Relaxed structures: Fd-3m YNi2(110) on I4/mmm Ba2SnO4(001)

3 cells of YNi2(110) on 6 of Ba2SnO4(001), with [1-1-2] along [010]; the film is strained by +1.1% and −4.7% in the plane and +2.0% along its normal. The learned potential PET-MAD placed the film on the substrate, for up to three pairs of terminations. DFT then relaxed up to 6 Å on each side of the interface, with the rest of the substrate held and the rest of the film rigid, and the same atoms of each slab alone.

The interface (36 Ba, 60 Ni, 72 O, 18 Sn and 30 Y atoms), relaxed in r2SCAN+rVV10:
216
Lattice="8.2876 0 0 0 12.4314 0 0 0 44.8" pbc="T T F"
O 4.139 0.004 6.746
O 8.283 0.004 6.746
O 4.139 4.147 6.746
O 8.283 4.147 6.746
O 4.139 8.291 6.746
O 8.283 8.291 6.746
Ba 2.072 2.072 6.843
Ba 6.216 2.072 6.843
Ba 2.072 6.216 6.843
Ba 6.216 6.216 6.843
Ba 2.072 10.36 6.843
Ba 6.216 10.36 6.843
O 2.069 0.001 8.787
Sn 4.14 0.001 8.785
O 6.213 0.001 8.787
Sn 8.284 0.001 8.785
O 4.142 2.074 8.788
O 8.286 2.074 8.788
O 2.069 4.144 8.787
Sn 4.14 4.145 8.785
O 6.213 4.144 8.787
Sn 8.284 4.145 8.785
O 4.142 6.217 8.788
O 8.286 6.217 8.788
O 2.069 8.288 8.787
Sn 4.14 8.289 8.785
O 6.213 8.288 8.787
Sn 8.284 8.289 8.785
O 4.142 10.361 8.788
O 8.286 10.361 8.788
Ba 2.067 2.071 10.73
Ba 6.211 2.071 10.73
Ba 2.067 6.215 10.73
Ba 6.211 6.215 10.73
Ba 2.067 10.359 10.73
Ba 6.211 10.359 10.73
O -0.001 0.005 10.854
O 4.143 0.005 10.854
O -0.001 4.149 10.854
O 4.143 4.149 10.854
O -0.001 8.293 10.854
O 4.143 8.293 10.854
O 2.072 2.072 13.351
O 6.216 2.072 13.351
O 2.072 6.216 13.351
O 6.216 6.216 13.351
O 2.072 10.36 13.351
O 6.216 10.36 13.351
Ba 0 0 13.475
Ba 4.144 0 13.475
Ba 0 4.144 13.475
Ba 4.144 4.144 13.475
Ba 0 8.288 13.475
Ba 4.144 8.288 13.475
O 2.072 0 15.421
O 6.216 0 15.421
O 0 2.072 15.421
Sn 2.072 2.072 15.421
O 4.144 2.072 15.421
Sn 6.216 2.072 15.421
O 2.072 4.144 15.421
O 6.216 4.144 15.421
O 0 6.216 15.421
Sn 2.072 6.216 15.421
O 4.144 6.216 15.421
Sn 6.216 6.216 15.421
O 2.072 8.288 15.421
O 6.216 8.288 15.421
O 0 10.36 15.421
Sn 2.072 10.36 15.421
O 4.144 10.36 15.421
Sn 6.216 10.36 15.421
Ba 0 0 17.368
Ba 4.144 0 17.368
Ba 0 4.144 17.368
Ba 4.144 4.144 17.368
Ba 0 8.288 17.368
Ba 4.144 8.288 17.368
O 2.072 2.072 17.492
O 6.216 2.072 17.492
O 2.072 6.216 17.492
O 6.216 6.216 17.492
O 2.072 10.36 17.492
O 6.216 10.36 17.492
O 4.151 4.112 20.002
O 8.283 4.104 19.986
O 0.048 8.304 19.998
O 4.086 8.313 19.975
O 4.177 12.426 20.038
O 8.222 12.424 20.043
Ba 6.204 2.039 20.142
Ba 2.072 2.054 20.109
Ba 2.07 6.219 20.108
Ba 6.216 6.196 20.087
Ba 2.055 10.361 20.128
Ba 6.215 10.392 20.13
O 6.21 8.28 21.946
O 2.052 0.007 22.027
Sn 0.001 4.13 22.027
O 2.07 4.122 22.048
O 0.012 6.214 22.02
O 4.139 6.193 22.011
Sn 4.157 8.284 22.01
Sn 4.112 0.014 22.111
O 4.128 2.072 22.078
O 8.273 2.05 22.133
Sn 4.144 4.122 22.074
O 6.221 4.112 22.066
O 2.067 8.295 22.118
Sn 8.263 8.301 22.067
O 8.272 10.35 22.088
O 4.145 10.368 22.133
Sn 8.284 12.398 22.12
O 6.198 0.001 22.214
Ba 1.997 2.113 23.95
Ba 6.247 6.157 23.863
Ba 2.08 6.263 23.974
O 4.256 8.195 24.045
Ba 6.246 2.016 24.135
O 0.039 4.196 24.098
Ba 2.134 10.252 24.066
Ba 6.133 10.448 24.116
O 3.968 0.118 24.206
O 4.134 4.121 24.197
O 8.135 8.281 24.168
O 0.099 12.315 24.228
Y 4.447 7.895 26.197
Y 0.123 4.364 26.292
Y 3.591 0.45 26.471
Y 4.207 4.15 26.545
Y 8.049 8.286 26.487
Y 0.272 12.112 26.528
Ni 2.347 8.977 26.914
Ni 1.947 6.47 27.009
Ni 7.239 2.043 27.081
Ni 4.512 10.448 27.101
Ni 5.999 12.404 27.149
Ni 6.104 5.981 27.157
Ni 1.164 2.124 28.027
Ni 6.694 10.357 28.098
Ni 5.182 2.095 28.186
Ni 2.424 10.801 28.212
Ni 3.926 6.261 28.32
Ni 8.055 6.284 28.367
Y 7.127 3.791 29.268
Y 1.883 4.657 29.261
Y 1.74 7.983 29.334
Y 4.695 8.874 29.317
Y 7.412 0.632 29.446
Ni 3.166 2.171 29.378
Ni 0.395 10.538 29.402
Ni 1.781 0.216 29.472
Ni 4.553 4.237 29.493
Ni 5.964 6.354 29.536
Ni 7.356 8.404 29.5
Y 4.506 12.033 29.475
Ni 5.241 2.19 30.725
Ni 1.075 2.261 30.698
Ni 2.48 10.498 30.715
Ni 6.63 10.477 30.704
Ni 3.838 6.349 30.751
Ni 8.057 6.327 30.769
Ni 5.937 0.135 31.991
Y 3.197 0.669 31.992
Ni 7.318 2.21 31.992
Y 3.153 3.754 31.992
Ni 0.412 4.278 31.991
Y 5.959 4.813 31.992
Ni 1.793 6.354 31.992
Y 5.915 7.898 31.992
Ni 3.174 8.422 31.991
Y 0.434 8.957 31.992
Ni 4.556 10.498 31.992
Y 0.39 12.042 31.992
Ni 1.103 2.207 33.244
Ni 5.247 2.215 33.245
Ni 3.865 6.351 33.244
Ni 8.01 6.359 33.245
Ni 2.485 10.502 33.245
Ni 6.628 10.495 33.244
Y 7.376 0.644 34.545
Ni 3.173 2.209 34.526
Y 7.263 3.779 34.545
Y 1.851 4.788 34.545
Ni 5.936 6.353 34.526
Y 1.738 7.923 34.545
Y 4.613 8.931 34.545
Ni 0.411 10.496 34.526
Y 4.5 12.067 34.545
Ni 1.792 0.137 34.558
Ni 4.554 4.28 34.558
Ni 7.317 8.424 34.558
Ni 1.167 2.178 35.758
Ni 5.181 2.246 35.758
Ni 3.93 6.321 35.758
Ni 7.943 6.39 35.758
Ni 2.418 10.534 35.758
Ni 6.692 10.465 35.758
Ni 5.937 0.139 36.879
Ni 7.317 2.21 36.88
Ni 0.412 4.283 36.879
Ni 1.792 6.354 36.88
Ni 3.174 8.427 36.879
Ni 4.555 10.498 36.88
Y 3.312 0.571 37.441
Y 3.043 3.852 37.439
Y 6.075 4.715 37.441
Y 5.805 7.996 37.439
Y 0.55 8.859 37.441
Y 0.28 12.139 37.439
Ni 1.058 2.241 38.074
Ni 5.291 2.187 38.076
Ni 8.053 6.33 38.076
Ni 3.821 6.385 38.074
Ni 2.528 10.474 38.076
Ni 6.583 10.529 38.074

The strained slab of Fd-3m YNi2(110) alone (60 Ni and 30 Y atoms), relaxed in r2SCAN+rVV10:
90
Lattice="8.2876 0 0 0 12.4314 0 0 0 25.6" pbc="T T F"
Y 4 7.676 6.68
Y 0.212 4.521 7.059
Y 7.674 8.272 7.539
Y 4.469 4.141 7.6
Ni 2.147 9.092 7.605
Y 0.274 11.643 7.695
Y 3.152 0.829 7.793
Ni 1.825 6.522 7.832
Ni 7.238 2.047 7.912
Ni 4.435 10.442 7.874
Ni 5.837 0.041 8.01
Ni 6.045 6.173 7.966
Ni 1.018 2.172 9
Ni 6.585 10.438 9.01
Ni 5.212 2.088 9.107
Ni 3.901 6.281 9.105
Ni 2.458 10.724 9.123
Ni 8.037 6.27 9.217
Y 4.715 8.741 9.907
Y 7.137 3.827 10.08
Y 1.879 4.69 10.099
Y 1.71 8.011 10.135
Ni 1.739 0.186 10.319
Y 7.351 0.66 10.31
Ni 3.143 2.168 10.291
Ni 0.35 10.531 10.293
Ni 4.523 4.229 10.38
Ni 5.935 6.32 10.362
Ni 7.335 8.408 10.38
Y 4.509 11.93 10.364
Ni 5.207 2.183 11.602
Ni 1.048 2.255 11.568
Ni 8.016 6.331 11.634
Ni 3.804 6.35 11.595
Ni 6.59 10.446 11.586
Ni 2.441 10.472 11.59
Ni 5.897 0.128 12.848
Y 3.157 0.662 12.849
Ni 7.279 2.203 12.849
Y 3.113 3.747 12.849
Ni 0.372 4.271 12.848
Y 5.92 4.806 12.849
Ni 1.754 6.347 12.849
Y 5.875 7.891 12.849
Ni 3.135 8.415 12.848
Y 0.395 8.95 12.849
Ni 4.516 10.491 12.849
Y 0.35 12.035 12.849
Ni 1.063 2.2 14.101
Ni 5.208 2.208 14.102
Ni 3.825 6.344 14.101
Ni 7.97 6.352 14.102
Ni 2.445 10.495 14.102
Ni 6.588 10.488 14.101
Ni 1.752 0.13 15.415
Y 7.336 0.637 15.401
Ni 3.134 2.202 15.383
Y 7.223 3.772 15.402
Ni 4.514 4.274 15.415
Y 1.811 4.781 15.401
Ni 5.896 6.346 15.383
Y 1.698 7.916 15.402
Ni 7.277 8.417 15.415
Y 4.573 8.925 15.401
Ni 0.371 10.49 15.383
Y 4.461 12.06 15.402
Ni 1.127 2.171 16.614
Ni 5.141 2.239 16.614
Ni 3.89 6.314 16.614
Ni 7.904 6.383 16.614
Ni 2.379 10.527 16.614
Ni 6.652 10.458 16.614
Ni 5.897 0.132 17.736
Ni 7.278 2.203 17.736
Ni 0.372 4.276 17.736
Ni 1.753 6.347 17.736
Ni 3.135 8.42 17.736
Ni 4.515 10.491 17.736
Y 3.273 0.564 18.297
Y 3.003 3.845 18.295
Y 6.035 4.708 18.297
Y 5.765 7.989 18.295
Y 0.51 8.852 18.297
Y 0.24 12.133 18.295
Ni 1.019 2.234 18.931
Ni 5.251 2.18 18.933
Ni 8.014 6.324 18.933
Ni 3.781 6.378 18.931
Ni 2.488 10.467 18.933
Ni 6.544 10.522 18.931

The interface (36 Ba, 60 Ni, 72 O, 18 Sn and 30 Y atoms), relaxed in r2SCAN+rVV10:
216
Lattice="8.2876 0 0 0 12.4314 0 0 0 46.08" pbc="T T F"
O 4.139 0.004 7.13
O 8.283 0.004 7.13
O 4.139 4.147 7.13
O 8.283 4.147 7.13
O 4.139 8.291 7.13
O 8.283 8.291 7.13
Ba 2.072 2.072 7.227
Ba 6.216 2.072 7.227
Ba 2.072 6.216 7.227
Ba 6.216 6.216 7.227
Ba 2.072 10.36 7.227
Ba 6.216 10.36 7.227
O 2.069 0.001 9.171
Sn 4.14 0.001 9.169
O 6.213 0.001 9.171
Sn 8.284 0.001 9.169
O 4.142 2.074 9.172
O 8.286 2.074 9.172
O 2.069 4.144 9.171
Sn 4.14 4.145 9.169
O 6.213 4.144 9.171
Sn 8.284 4.145 9.169
O 4.142 6.217 9.172
O 8.286 6.217 9.172
O 2.069 8.288 9.171
Sn 4.14 8.289 9.169
O 6.213 8.288 9.171
Sn 8.284 8.289 9.169
O 4.142 10.361 9.172
O 8.286 10.361 9.172
Ba 2.067 2.071 11.114
Ba 6.211 2.071 11.114
Ba 2.067 6.215 11.114
Ba 6.211 6.215 11.114
Ba 2.067 10.359 11.114
Ba 6.211 10.359 11.114
O -0.001 0.005 11.238
O 4.143 0.005 11.238
O -0.001 4.149 11.238
O 4.143 4.149 11.238
O -0.001 8.293 11.238
O 4.143 8.293 11.238
O 2.072 2.072 13.734
O 6.216 2.072 13.734
O 2.072 6.216 13.734
O 6.216 6.216 13.734
O 2.072 10.36 13.734
O 6.216 10.36 13.734
Ba 0 0 13.859
Ba 4.144 0 13.859
Ba 0 4.144 13.859
Ba 4.144 4.144 13.859
Ba 0 8.288 13.859
Ba 4.144 8.288 13.859
O 2.072 0 15.805
O 6.216 0 15.805
O 0 2.072 15.805
Sn 2.072 2.072 15.805
O 4.144 2.072 15.805
Sn 6.216 2.072 15.805
O 2.072 4.144 15.805
O 6.216 4.144 15.805
O 0 6.216 15.805
Sn 2.072 6.216 15.805
O 4.144 6.216 15.805
Sn 6.216 6.216 15.805
O 2.072 8.288 15.805
O 6.216 8.288 15.805
O 0 10.36 15.805
Sn 2.072 10.36 15.805
O 4.144 10.36 15.805
Sn 6.216 10.36 15.805
Ba 0 0 17.752
Ba 4.144 0 17.752
Ba 0 4.144 17.752
Ba 4.144 4.144 17.752
Ba 0 8.288 17.752
Ba 4.144 8.288 17.752
O 2.072 2.072 17.876
O 6.216 2.072 17.876
O 2.072 6.216 17.876
O 6.216 6.216 17.876
O 2.072 10.36 17.876
O 6.216 10.36 17.876
O 8.262 4.188 20.31
O 4.148 12.317 20.331
O 4.16 4.214 20.432
O 4.115 8.351 20.388
O 8.287 12.332 20.373
Ba 2.076 2.078 20.478
Ba 6.198 2.103 20.491
Ba 2.096 6.229 20.533
Ba 6.186 6.201 20.499
O 0.06 8.344 20.451
Ba 2.06 10.335 20.497
Ba 6.239 10.344 20.509
O 4.134 1.999 22.271
O 1.998 4.122 22.343
O 8.271 2.033 22.419
Sn 0.01 4.148 22.377
O 6.295 4.139 22.415
O 2.046 12.378 22.425
Sn 4.144 12.41 22.378
O 6.24 12.411 22.437
Sn 8.285 12.396 22.435
O 0.032 6.263 22.531
O 4.106 6.34 22.461
Sn 0.005 8.319 22.537
Sn 4.164 8.348 22.465
O 6.245 8.306 22.472
O 4.162 10.36 22.505
Sn 4.104 4.121 22.555
O 2.069 8.368 22.656
O 8.282 10.35 22.654
Ba 6.146 6.208 24.204
Ba 2.031 1.985 24.308
Ba 6.185 1.956 24.332
O 4.139 0.054 24.397
O 0.063 4.109 24.453
Ba 2.123 6.35 24.504
Ba 2.18 10.47 24.46
O 0.003 0.059 24.583
O 4.266 8.324 24.605
Ba 6.149 10.559 24.593
O 8.209 8.203 24.798
O 5.72 4.184 26.338
Ni 4.87 8.223 26.398
Y 7.872 4.339 26.487
Ni 0.058 12.371 26.555
Ni 2.745 3.873 26.962
Y 7.767 8.063 26.963
Y 5.085 2.522 27.725
Y 4.879 5.719 27.695
Y 2.126 1.243 27.878
Ni 1.931 6.009 27.896
Ni 4.692 10.132 27.902
Ni 6.19 12.258 27.859
Ni 7.661 1.803 27.994
Ni 3.242 8.082 28.006
Y 1.781 10.51 28.003
Ni 0.917 3.607 28.346
Ni 5.483 8.037 28.968
Ni 0.048 12.244 29.078
Ni 4.128 12.166 29.087
Ni 1.284 8.127 29.192
Ni 6.941 3.74 29.319
Ni 2.925 4.001 29.269
Y 6.582 10.405 29.809
Y 0.363 5.657 30.022
Y 6.154 1.134 30.399
Ni 3.478 1.845 30.4
Ni 6.062 5.996 30.387
Y 3.366 6.501 30.42
Ni 7.531 8.046 30.428
Y 3.586 9.661 30.436
Ni 2.083 12.203 30.402
Ni 4.889 3.862 30.453
Ni 0.802 10.113 30.524
Y 0.722 2.375 30.582
Ni 2.78 3.933 31.713
Ni 5.504 8.037 31.681
Ni 1.354 8.051 31.712
Ni 4.151 12.172 31.695
Ni 8.275 12.168 31.687
Ni 6.895 3.953 31.756
Y 2.046 1.31 32.968
Ni 7.593 1.834 32.967
Y 4.853 2.369 32.968
Ni 0.687 3.91 32.968
Y 4.809 5.454 32.968
Ni 2.068 5.978 32.967
Y 7.615 6.513 32.968
Ni 3.449 8.053 32.968
Y 7.571 9.597 32.968
Ni 4.83 10.122 32.967
Y 2.09 10.656 32.968
Ni 6.212 12.197 32.968
Ni 2.77 3.902 34.212
Ni 6.898 3.914 34.236
Ni 5.532 8.046 34.212
Ni 1.373 8.058 34.236
Ni 0.007 12.189 34.212
Ni 4.136 12.202 34.236
Y 6.158 1.323 35.5
Y 0.739 2.35 35.491
Ni 4.839 3.906 35.537
Y 0.633 5.466 35.5
Y 3.501 6.494 35.491
Ni 7.601 8.05 35.537
Y 3.395 9.61 35.5
Y 6.264 10.638 35.491
Ni 2.076 12.194 35.537
Ni 3.455 1.832 35.563
Ni 6.218 5.975 35.563
Ni 0.693 10.119 35.563
Ni 2.803 3.883 36.712
Ni 5.566 8.027 36.712
Ni 0.041 12.17 36.712
Ni 6.811 3.979 36.851
Ni 1.286 8.123 36.851
Ni 4.049 12.267 36.851
Ni 7.612 1.83 37.801
Ni 2.087 5.974 37.801
Ni 4.849 10.117 37.801
Ni 0.658 3.909 37.858
Ni 3.42 8.053 37.858
Ni 6.183 12.197 37.858
Y 1.93 1.467 38.338
Y 5.053 2.312 38.303
Y 4.693 5.611 38.338
Y 7.815 6.455 38.303
Y 7.455 9.754 38.338
Y 2.29 10.599 38.303
Ni 2.785 3.922 39.003
Ni 5.547 8.066 39.003
Ni 0.022 12.209 39.003

The strained slab of Fd-3m YNi2(110) alone (60 Ni and 30 Y atoms), relaxed in r2SCAN+rVV10:
90
Lattice="8.2876 0 0 0 12.4314 0 0 0 25.6" pbc="T T F"
Ni 2.81 3.933 6.736
Ni 5.571 8.076 6.737
Ni 0.045 12.22 6.736
Y 5.061 2.325 7.408
Y 7.827 6.471 7.404
Y 2.299 10.614 7.408
Y 1.958 1.464 7.498
Y 4.726 5.606 7.503
Y 7.485 9.751 7.501
Ni 0.669 3.924 7.89
Ni 3.432 8.067 7.891
Ni 6.194 12.211 7.891
Ni 7.614 1.848 7.952
Ni 2.091 5.992 7.952
Ni 4.852 10.136 7.952
Ni 6.823 3.993 8.905
Ni 1.297 8.137 8.905
Ni 4.059 12.281 8.905
Ni 2.79 3.907 9.036
Ni 5.552 8.051 9.036
Ni 0.027 12.195 9.036
Y 6.141 1.354 10.241
Ni 3.447 1.859 10.197
Ni 4.837 3.933 10.213
Y 0.615 5.498 10.24
Ni 6.209 6.003 10.198
Ni 7.599 8.077 10.213
Y 3.377 9.641 10.241
Ni 0.683 10.147 10.197
Ni 2.074 12.221 10.213
Y 0.722 2.376 10.284
Y 3.484 6.52 10.285
Y 6.246 10.664 10.285
Ni 2.77 3.919 11.533
Ni 6.893 3.935 11.522
Ni 1.367 8.079 11.522
Ni 5.533 8.063 11.533
Ni 0.008 12.207 11.533
Ni 4.13 12.222 11.522
Y 2.047 1.326 12.807
Ni 7.594 1.85 12.806
Y 4.854 2.385 12.806
Ni 0.688 3.926 12.807
Y 4.81 5.47 12.807
Ni 2.069 5.994 12.806
Y 7.616 6.529 12.806
Ni 3.45 8.07 12.807
Y 7.572 9.614 12.807
Ni 4.831 10.138 12.806
Y 2.091 10.673 12.806
Ni 6.213 12.213 12.807
Ni 2.771 3.918 14.05
Ni 6.899 3.93 14.075
Ni 1.374 8.074 14.075
Ni 5.533 8.062 14.05
Ni 0.008 12.206 14.05
Ni 4.137 12.218 14.075
Y 6.159 1.339 15.338
Y 0.74 2.366 15.329
Y 0.634 5.483 15.338
Y 3.502 6.51 15.329
Y 3.396 9.627 15.338
Y 6.265 10.654 15.329
Ni 3.457 1.848 15.401
Ni 4.84 3.922 15.375
Ni 6.219 5.992 15.401
Ni 7.602 8.066 15.375
Ni 0.694 10.135 15.401
Ni 2.077 12.21 15.375
Ni 2.804 3.899 16.55
Ni 5.567 8.043 16.55
Ni 0.042 12.187 16.55
Ni 6.812 3.995 16.689
Ni 1.287 8.139 16.689
Ni 4.05 12.283 16.689
Ni 7.613 1.846 17.639
Ni 2.088 5.99 17.639
Ni 4.85 10.133 17.639
Ni 0.659 3.926 17.696
Ni 3.421 8.069 17.696
Ni 6.184 12.213 17.696
Y 5.054 2.328 18.142
Y 7.816 6.472 18.142
Y 2.291 10.615 18.142
Y 1.931 1.483 18.177
Y 4.694 5.627 18.177
Y 7.457 9.771 18.177
Ni 2.786 3.938 18.841
Ni 5.548 8.082 18.841
Ni 0.023 12.226 18.841

The interface (36 Ba, 60 Ni, 72 O, 18 Sn and 30 Y atoms), relaxed in r2SCAN+rVV10:
216
Lattice="8.2876 0 0 0 12.4314 0 0 0 44.8" pbc="T T F"
O 4.139 0.004 6.991
O 8.283 0.004 6.991
O 4.139 4.147 6.991
O 8.283 4.147 6.991
O 4.139 8.291 6.991
O 8.283 8.291 6.991
Ba 2.072 2.072 7.088
Ba 6.216 2.072 7.088
Ba 2.072 6.216 7.088
Ba 6.216 6.216 7.088
Ba 2.072 10.36 7.088
Ba 6.216 10.36 7.088
O 2.069 0.001 9.032
Sn 4.14 0.001 9.03
O 6.213 0.001 9.032
Sn 8.284 0.001 9.03
O 4.142 2.074 9.033
O 8.286 2.074 9.033
O 2.069 4.144 9.032
Sn 4.14 4.145 9.03
O 6.213 4.144 9.032
Sn 8.284 4.145 9.03
O 4.142 6.217 9.033
O 8.286 6.217 9.033
O 2.069 8.288 9.032
Sn 4.14 8.289 9.03
O 6.213 8.288 9.032
Sn 8.284 8.289 9.03
O 4.142 10.361 9.033
O 8.286 10.361 9.033
Ba 2.067 2.071 10.975
Ba 6.211 2.071 10.975
Ba 2.067 6.215 10.975
Ba 6.211 6.215 10.975
Ba 2.067 10.359 10.975
Ba 6.211 10.359 10.975
O -0.001 0.005 11.099
O 4.143 0.005 11.099
O -0.001 4.149 11.099
O 4.143 4.149 11.099
O -0.001 8.293 11.099
O 4.143 8.293 11.099
O 2.072 2.072 13.595
O 6.216 2.072 13.595
O 2.072 6.216 13.595
O 6.216 6.216 13.595
O 2.072 10.36 13.595
O 6.216 10.36 13.595
Ba 0 0 13.72
Ba 4.144 0 13.72
Ba 0 4.144 13.72
Ba 4.144 4.144 13.72
Ba 0 8.288 13.72
Ba 4.144 8.288 13.72
O 2.072 0 15.666
O 6.216 0 15.666
O 0 2.072 15.666
Sn 2.072 2.072 15.666
O 4.144 2.072 15.666
Sn 6.216 2.072 15.666
O 2.072 4.144 15.666
O 6.216 4.144 15.666
O 0 6.216 15.666
Sn 2.072 6.216 15.666
O 4.144 6.216 15.666
Sn 6.216 6.216 15.666
O 2.072 8.288 15.666
O 6.216 8.288 15.666
O 0 10.36 15.666
Sn 2.072 10.36 15.666
O 4.144 10.36 15.666
Sn 6.216 10.36 15.666
Ba 0 0 17.613
Ba 4.144 0 17.613
Ba 0 4.144 17.613
Ba 4.144 4.144 17.613
Ba 0 8.288 17.613
Ba 4.144 8.288 17.613
O 2.072 2.072 17.737
O 6.216 2.072 17.737
O 2.072 6.216 17.737
O 6.216 6.216 17.737
O 2.072 10.36 17.737
O 6.216 10.36 17.737
O 4.091 0.007 20.242
O 0.061 4.135 20.243
O 0.001 8.306 20.225
O 4.152 8.266 20.225
O 4.221 4.156 20.258
O 8.22 12.417 20.256
Ba 2.076 2.072 20.351
Ba 6.219 2.072 20.378
Ba 2.11 6.203 20.359
Ba 6.24 6.202 20.352
Ba 2.042 10.37 20.358
Ba 6.198 10.371 20.352
O -0.001 2.066 22.304
O 4.152 2.076 22.305
Sn 0.065 4.145 22.309
O 2.148 4.163 22.293
Sn 4.215 4.152 22.339
O 6.289 4.16 22.326
O 0.043 6.221 22.289
O 4.186 6.217 22.333
Sn 0.002 8.294 22.28
O 2.077 8.287 22.286
Sn 4.151 8.279 22.28
O 6.221 8.287 22.291
O 4.111 10.353 22.288
O 8.255 10.356 22.331
O 2.005 12.41 22.292
Sn 4.088 12.429 22.308
O 6.152 12.414 22.324
Sn 8.225 12.422 22.336
Ba 2.074 2.069 24.119
Ba 6.32 6.226 24.224
Ba 6.121 10.349 24.224
Ba 6.219 2.071 24.334
Ba 2.089 6.297 24.273
Ba 2.065 10.279 24.272
O 8.113 0.017 24.438
O 0.19 4.147 24.381
O 4.331 4.124 24.442
O 0.019 8.255 24.358
O 4.136 8.32 24.358
O 3.966 12.426 24.38
Ni 0.913 4.168 26.217
Ni 3.251 12.413 26.216
Ni 5.175 4.216 26.311
Ni 4.177 8.269 26.296
Ni 8.275 8.314 26.296
Ni 7.285 12.367 26.307
Y 0.62 1.649 27.442
Y 3.546 2.506 27.435
Y 3.26 5.716 27.475
Y 0.91 10.871 27.476
Ni 7.416 4.202 27.644
Ni 0.62 6.242 27.619
Y 6.226 6.722 27.567
Ni 2.083 8.293 27.572
Y 6.231 9.866 27.567
Ni 3.549 10.344 27.62
Ni 5.04 12.385 27.641
Ni 6.227 2.078 27.652
Ni 2.835 0.041 28.703
Ni 1.334 4.115 28.703
Ni 5.412 4.16 28.79
Ni 0 8.326 28.765
Ni 4.168 8.261 28.765
Ni 7.044 12.427 28.788
Ni 2.084 2.079 30.021
Ni 3.401 4.164 30.045
Ni 0.769 12.425 30.045
Y 4.822 1.555 30.097
Y 7.632 2.603 30.1
Y 7.562 5.684 30.114
Ni 4.813 6.22 30.072
Y 2.08 6.755 30.101
Ni 6.228 8.295 30.078
Y 2.089 9.833 30.101
Ni 7.644 10.368 30.072
Y 4.894 10.906 30.113
Ni 2.795 0.016 31.342
Ni 6.952 0.011 31.345
Ni 1.374 4.141 31.341
Ni 5.505 4.147 31.346
Ni 0.015 8.295 31.355
Ni 4.155 8.294 31.354
Ni 4.847 0.007 32.637
Y 0.681 1.551 32.637
Ni 6.228 2.076 32.636
Y 3.488 2.61 32.637
Ni 7.61 4.151 32.637
Y 3.444 5.695 32.637
Ni 0.703 6.22 32.636
Y 6.251 6.754 32.637
Ni 2.085 8.295 32.637
Y 6.207 9.839 32.637
Ni 3.466 10.363 32.636
Y 0.726 10.898 32.637
Ni 2.758 0.019 33.903
Ni 1.412 4.14 33.902
Ni 5.521 4.163 33.903
Ni 4.175 8.284 33.902
Ni 8.283 8.307 33.903
Ni 6.937 12.428 33.902
Y 4.803 1.553 35.13
Y 7.655 2.606 35.131
Y 7.566 5.697 35.13
Y 2.13 6.749 35.131
Y 2.041 9.841 35.13
Y 4.892 10.893 35.131
Ni 0.701 0.006 35.237
Ni 3.464 4.15 35.237
Ni 6.226 8.294 35.237
Ni 2.083 2.077 35.264
Ni 4.846 6.22 35.264
Ni 7.608 10.364 35.264
Ni 2.691 0.071 36.519
Ni 1.477 4.087 36.522
Ni 5.454 4.215 36.519
Ni 4.24 8.231 36.522
Ni 8.216 8.358 36.519
Ni 7.002 12.375 36.522
Ni 6.226 2.074 37.404
Ni 0.701 6.217 37.404
Ni 3.463 10.361 37.404
Ni 4.845 0.002 37.49
Ni 7.608 4.145 37.49
Ni 2.082 8.289 37.49
Y 0.502 1.669 37.87
Y 3.669 2.497 37.864
Y 3.265 5.813 37.87
Y 6.431 6.641 37.864
Y 6.027 9.957 37.87
Y 0.906 10.784 37.864

The strained slab of Fd-3m YNi2(110) alone (60 Ni and 30 Y atoms), relaxed in r2SCAN+rVV10:
90
Lattice="8.2876 0 0 0 12.4314 0 0 0 25.6" pbc="T T F"
Ni 6.9 0.026 7.101
Ni 5.563 4.137 7.102
Ni 1.375 4.169 7.101
Ni 0.038 8.281 7.102
Ni 4.138 8.313 7.101
Ni 2.801 12.425 7.102
Y 0.584 1.636 7.824
Y 3.592 2.526 7.823
Y 3.347 5.78 7.824
Y 6.354 6.67 7.823
Y 6.109 9.924 7.824
Y 0.83 10.814 7.823
Ni 4.851 0.009 8.291
Ni 6.232 2.081 8.305
Ni 7.613 4.153 8.291
Ni 0.707 6.225 8.305
Ni 2.088 8.297 8.291
Ni 3.469 10.369 8.305
Ni 2.736 0.032 9.425
Ni 1.44 4.131 9.425
Ni 5.499 4.176 9.425
Ni 4.203 8.274 9.425
Ni 8.261 8.319 9.425
Ni 6.965 12.418 9.425
Ni 2.088 2.081 10.637
Ni 4.851 6.225 10.637
Ni 7.613 10.369 10.637
Ni 0.707 0.009 10.66
Y 4.793 1.578 10.664
Y 7.67 2.584 10.665
Ni 3.469 4.153 10.66
Y 7.556 5.722 10.664
Y 2.144 6.728 10.665
Ni 6.232 8.297 10.66
Y 2.031 9.866 10.664
Y 4.907 10.872 10.665
Ni 2.775 0.015 11.947
Ni 6.926 0.004 11.946
Ni 1.401 4.147 11.946
Ni 5.538 4.159 11.947
Ni 0.013 8.303 11.947
Ni 4.163 8.291 11.946
Ni 4.85 0.009 13.226
Y 0.685 1.553 13.226
Ni 6.231 2.078 13.225
Y 3.491 2.612 13.226
Ni 7.613 4.153 13.226
Y 3.447 5.697 13.226
Ni 0.706 6.221 13.225
Y 6.254 6.756 13.226
Ni 2.088 8.297 13.226
Y 6.21 9.841 13.226
Ni 3.469 10.365 13.225
Y 0.729 10.9 13.226
Ni 2.761 0.021 14.492
Ni 1.415 4.142 14.491
Ni 5.524 4.165 14.492
Ni 4.178 8.286 14.491
Ni 8.286 8.309 14.492
Ni 6.94 12.429 14.491
Y 4.806 1.555 15.719
Y 7.658 2.607 15.72
Y 7.569 5.699 15.719
Y 2.133 6.751 15.72
Y 2.044 9.843 15.719
Y 4.895 10.895 15.72
Ni 0.704 0.008 15.826
Ni 3.467 4.152 15.826
Ni 6.229 8.296 15.826
Ni 2.086 2.079 15.853
Ni 4.849 6.222 15.853
Ni 7.611 10.366 15.853
Ni 2.694 0.073 17.108
Ni 1.48 4.089 17.111
Ni 5.457 4.217 17.108
Ni 4.243 8.233 17.111
Ni 8.219 8.36 17.108
Ni 7.005 12.377 17.111
Ni 6.229 2.075 17.994
Ni 0.704 6.219 17.994
Ni 3.466 10.363 17.994
Ni 4.848 0.003 18.079
Ni 7.611 4.147 18.079
Ni 2.086 8.291 18.079
Y 0.505 1.671 18.459
Y 3.672 2.499 18.453
Y 3.268 5.815 18.459
Y 6.434 6.643 18.453
Y 6.031 9.958 18.459
Y 0.909 10.786 18.453
